Relaxed structures: Fd-3m Si(110) on P2/c GdTaO4(010)

4 cells of Si(110) on 3 of GdTaO4(010), with [1-10] along [10-1]; the film is strained by +2.3% and −4.4% in the plane and +1.2% along its normal. The learned potential PET-MAD placed the film on the substrate, for up to three pairs of terminations. DFT then relaxed up to 6 Å on each side of the interface, with the rest of the substrate held and the rest of the film rigid, and the same atoms of each slab alone.

The interface (Gd24H8O96Si96Ta24), relaxed in r2SCAN+rVV10:
248
Lattice="5.7599 5.2896 0 -9.663 5.2896 0 0 0 60.48" pbc="T T F"
O -1.125 2.881 7.734
O -8.229 5.063 7.733
O -3.088 5.063 7.733
O 2.053 5.063 7.733
O -5.646 8.17 7.734
O -0.506 8.17 7.734
Gd 0.153 1.325 8.69
Gd -4.369 6.614 8.69
Gd 0.772 6.614 8.69
Ta -7.25 3.969 8.839
Ta -2.109 3.969 8.839
Ta 3.032 3.969 8.839
O -3.481 2.725 9.577
O 1.66 2.725 9.577
O -5.875 5.21 9.58
O -0.734 5.21 9.58
O 4.407 5.21 9.58
O -2.862 8.015 9.577
O -1.086 2.581 10.386
O -8.27 5.353 10.385
O -3.129 5.353 10.385
O 2.012 5.353 10.385
O -5.608 7.87 10.386
O -0.467 7.87 10.386
Ta -2.416 1.322 11.073
Ta -6.938 6.612 11.073
Ta -1.797 6.612 11.073
Gd -4.677 3.968 11.424
Gd 0.464 3.968 11.424
Gd -4.058 9.258 11.424
O -3.6 2.136 12.255
O 1.541 2.136 12.255
O -5.756 5.798 12.257
O -0.615 5.798 12.257
O 4.526 5.798 12.257
O -2.981 7.426 12.255
O -0.925 3.185 13.148
O -8.429 4.75 13.148
O -3.288 4.75 13.148
O 1.853 4.75 13.148
O -5.447 8.474 13.148
O -0.306 8.474 13.148
Gd 0.155 1.322 13.974
Gd -4.367 6.612 13.974
Gd 0.774 6.612 13.974
Ta -7.247 3.967 14.368
Ta -2.106 3.967 14.368
Ta 3.035 3.967 14.368
O -3.44 2.689 15.085
O 1.701 2.689 15.085
O -5.913 5.245 15.085
O -0.772 5.245 15.085
O 4.369 5.245 15.085
O -2.821 7.979 15.085
O -1.082 2.6 15.759
O -8.272 5.334 15.759
O -3.131 5.334 15.759
O 2.01 5.334 15.759
O -5.604 7.89 15.759
O -0.463 7.89 15.759
Ta -2.416 1.322 16.477
Ta -6.938 6.612 16.477
Ta -1.797 6.612 16.477
Gd -4.677 3.967 16.87
Gd 0.464 3.967 16.87
Gd -4.058 9.257 16.87
O -3.597 2.105 17.696
O 1.544 2.105 17.696
O -5.756 5.829 17.696
O -0.615 5.829 17.696
O 4.526 5.829 17.696
O -2.978 7.394 17.696
O -0.925 3.185 18.61
O -8.429 4.75 18.61
O -3.288 4.75 18.61
O 1.853 4.75 18.61
O -5.447 8.474 18.61
O -0.306 8.474 18.61
Gd 0.155 1.322 19.436
Gd -4.367 6.612 19.436
Gd 0.774 6.612 19.436
Ta -7.247 3.967 19.829
Ta -2.106 3.967 19.829
Ta 3.035 3.967 19.829
O -3.44 2.689 20.547
O 1.701 2.689 20.547
O -5.913 5.245 20.547
O -0.772 5.245 20.547
O 4.369 5.245 20.547
O -2.821 7.979 20.547
O -1.082 2.6 21.221
O -8.272 5.334 21.221
O -3.131 5.334 21.221
O 2.01 5.334 21.221
O -5.604 7.89 21.221
O -0.463 7.89 21.221
Ta -2.416 1.322 21.938
Ta -6.938 6.612 21.938
Ta -1.797 6.612 21.938
Gd -4.677 3.967 22.332
Gd 0.464 3.967 22.332
Gd -4.058 9.257 22.332
O -3.597 2.105 23.158
O 1.544 2.105 23.158
O -5.756 5.829 23.158
O -0.615 5.829 23.158
O 4.526 5.829 23.158
O -2.978 7.394 23.158
O -0.925 3.169 24.044
O -3.294 4.76 24.015
O 1.87 4.712 24.092
O -8.418 4.777 24.097
O -5.424 8.511 24.116
O -0.299 8.497 24.11
Gd 0.121 1.335 24.925
Gd -4.393 6.627 24.889
Gd 0.834 6.586 24.899
Ta -2.143 3.942 25.226
Ta -7.254 3.98 25.299
Ta 3.06 4.009 25.368
O -3.377 2.641 25.91
O -0.769 5.239 25.926
O -2.834 8.008 25.99
O 1.704 2.668 26.087
O -5.989 5.304 26.101
O 4.394 5.269 26.056
O -3.178 5.307 26.573
O -1.062 2.593 26.712
O 2.01 5.306 26.682
O -5.61 7.908 26.721
O -0.443 7.885 26.696
O -8.334 5.37 26.777
Ta -1.743 6.498 27.268
Ta -7.012 6.689 27.436
Ta -2.392 1.384 27.557
Gd -4.716 3.983 27.711
Gd 0.429 4.053 27.741
Gd -3.969 9.192 27.783
O -3.829 2.118 28.346
O -1.022 5.497 28.567
O -2.968 7.196 28.557
O 4.065 5.109 28.692
O -5.734 6.181 28.746
O 1.603 2.235 28.814
Si -1.44 2.387 30.106
Si 1.393 4.995 30.322
Si -3.019 7.056 30.319
Si -2.335 9.336 30.338
Si 0.895 2.69 30.413
Si -5.753 3.742 30.355
Si 3.673 5.439 30.377
Si -5.13 6.005 30.383
Si -2.413 3.41 32.027
Si -1.898 5.73 32.033
Si -4.714 2.928 32.227
Si 4.452 4.286 32.241
Si 0.429 5.954 32.187
Si -5.838 7.294 32.237
Si 1.547 1.643 32.359
Si -2.951 9.985 32.428
Si -1.646 2.393 34.072
Si 3.54 5.358 34.132
Si -2.655 6.623 34.109
Si 0.658 2.737 34.2
Si -5.509 3.985 34.155
Si 1.233 5.003 34.158
Si -4.956 6.284 34.162
Si -2.047 8.897 34.23
Si 1.537 1.679 36.097
Si -4.734 3.001 36.097
Si -2.431 3.352 36.097
Si 4.417 4.324 36.097
Si -1.854 5.646 36.097
Si 0.449 5.996 36.097
Si -5.823 7.319 36.097
Si -2.943 9.963 36.097
Si -1.599 2.34 38.041
Si 0.704 2.69 38.04
Si -5.567 4.013 38.04
Si 1.281 4.985 38.041
Si 3.584 5.335 38.04
Si -4.99 6.307 38.041
Si -2.687 6.657 38.04
Si -2.11 8.952 38.041
Si 1.537 1.679 39.984
Si -4.734 3.001 39.984
Si -2.431 3.352 39.984
Si 4.417 4.324 39.984
Si -1.854 5.646 39.984
Si 0.449 5.996 39.984
Si -5.823 7.319 39.984
Si -2.943 9.963 39.984
Si -1.599 2.34 41.928
Si 0.704 2.69 41.927
Si -5.567 4.013 41.927
Si 1.281 4.985 41.928
Si 3.584 5.335 41.927
Si -4.99 6.307 41.928
Si -2.687 6.657 41.927
Si -2.11 8.952 41.928
Si 1.537 1.679 43.872
Si -4.734 3.001 43.872
Si -2.431 3.352 43.871
Si 4.417 4.324 43.872
Si -1.854 5.646 43.872
Si 0.449 5.996 43.871
Si -5.823 7.319 43.871
Si -2.943 9.963 43.871
Si -1.599 2.34 45.815
Si 0.704 2.69 45.814
Si -5.567 4.013 45.814
Si 1.281 4.985 45.815
Si 3.584 5.335 45.814
Si -4.99 6.307 45.815
Si -2.687 6.657 45.814
Si -2.11 8.952 45.815
Si 1.54 1.68 47.751
Si -4.732 3.002 47.751
Si -2.43 3.356 47.751
Si 4.42 4.324 47.751
Si -1.852 5.647 47.751
Si 0.45 6.001 47.751
Si -5.822 7.323 47.751
Si -2.942 9.968 47.751
Si -1.599 2.347 49.69
Si 0.709 2.696 49.687
Si -5.563 4.018 49.687
Si 1.281 4.992 49.69
Si 3.589 5.34 49.687
Si -4.991 6.314 49.69
Si -2.683 6.663 49.687
Si -2.111 8.959 49.69
Si 1.536 1.682 51.626
Si -4.735 3.004 51.626
Si -2.428 3.367 51.625
Si 4.416 4.326 51.626
Si -1.855 5.649 51.626
Si 0.452 6.012 51.625
Si -5.82 7.334 51.625
Si -2.94 9.979 51.625
H 0.902 2.349 52.802
H -1.794 2.704 52.804
H -5.369 3.672 52.802
H 3.782 4.994 52.802
H 1.086 5.348 52.804
H -2.489 6.316 52.802
H -5.186 6.671 52.804
H -2.306 9.315 52.804

The strained slab of Fd-3m Si(110) alone (H8Si96), relaxed in r2SCAN+rVV10:
104
Lattice="5.7599 5.2896 0 -9.663 5.2896 0 0 0 35.84" pbc="T T F"
Si -2.153 2.442 6.501
Si -5.078 3.989 6.502
Si 0.727 5.087 6.501
Si -2.198 6.634 6.502
Si 0.012 2.931 7.227
Si 2.892 5.576 7.227
Si -4.362 6.143 7.228
Si -1.482 8.788 7.228
Si 1.483 1.722 8.624
Si 4.363 4.366 8.624
Si -5.829 7.356 8.623
Si -2.948 10.001 8.623
Si -4.814 3.057 8.678
Si -2.396 3.378 8.68
Si -1.934 5.702 8.678
Si 0.483 6.023 8.68
Si -1.615 2.368 10.645
Si 0.703 2.708 10.636
Si -5.603 4.062 10.644
Si 1.265 5.013 10.645
Si 3.583 5.353 10.636
Si -5.042 6.368 10.634
Si -2.723 6.707 10.644
Si -2.162 9.013 10.634
Si 1.511 1.718 12.595
Si -4.76 3.04 12.595
Si -2.458 3.39 12.595
Si 4.391 4.362 12.595
Si -1.881 5.685 12.595
Si 0.422 6.035 12.595
Si -5.849 7.357 12.595
Si -2.969 10.002 12.595
Si -1.625 2.379 14.539
Si 0.678 2.729 14.538
Si -5.593 4.051 14.538
Si 1.255 5.024 14.539
Si 3.558 5.374 14.538
Si -5.016 6.346 14.539
Si -2.714 6.696 14.538
Si -2.136 8.991 14.539
Si 1.511 1.718 16.483
Si -4.76 3.04 16.483
Si -2.458 3.39 16.482
Si 4.391 4.362 16.483
Si -1.881 5.685 16.483
Si 0.422 6.035 16.482
Si -5.849 7.357 16.482
Si -2.969 10.002 16.482
Si -1.625 2.379 18.426
Si 0.678 2.729 18.425
Si -5.593 4.051 18.425
Si 1.255 5.024 18.426
Si 3.558 5.374 18.425
Si -5.016 6.346 18.426
Si -2.714 6.696 18.425
Si -2.136 8.991 18.426
Si 1.511 1.718 20.369
Si -4.76 3.04 20.369
Si -2.458 3.39 20.369
Si 4.391 4.362 20.369
Si -1.881 5.685 20.369
Si 0.422 6.035 20.369
Si -5.849 7.357 20.369
Si -2.969 10.002 20.369
Si -1.625 2.379 22.313
Si 0.678 2.729 22.312
Si -5.593 4.051 22.312
Si 1.255 5.024 22.313
Si 3.558 5.374 22.312
Si -5.016 6.346 22.313
Si -2.714 6.696 22.312
Si -2.136 8.991 22.313
Si 1.514 1.719 24.249
Si -4.758 3.041 24.249
Si -2.457 3.395 24.249
Si 4.394 4.363 24.249
Si -1.878 5.686 24.249
Si 0.423 6.04 24.249
Si -5.848 7.362 24.249
Si -2.968 10.007 24.249
Si -1.625 2.386 26.188
Si 0.682 2.734 26.185
Si -5.589 4.057 26.185
Si 1.254 5.031 26.188
Si 3.562 5.379 26.185
Si -5.017 6.353 26.188
Si -2.709 6.702 26.185
Si -2.137 8.998 26.188
Si 1.51 1.72 28.124
Si -4.761 3.043 28.124
Si -2.455 3.406 28.123
Si 4.39 4.365 28.124
Si -1.882 5.688 28.124
Si 0.425 6.051 28.123
Si -5.846 7.373 28.123
Si -2.966 10.018 28.123
H 0.876 2.388 29.3
H -1.821 2.742 29.302
H -5.395 3.711 29.3
H 3.756 5.033 29.3
H 1.059 5.387 29.302
H -2.515 6.355 29.3
H -5.212 6.71 29.302
H -2.332 9.354 29.302
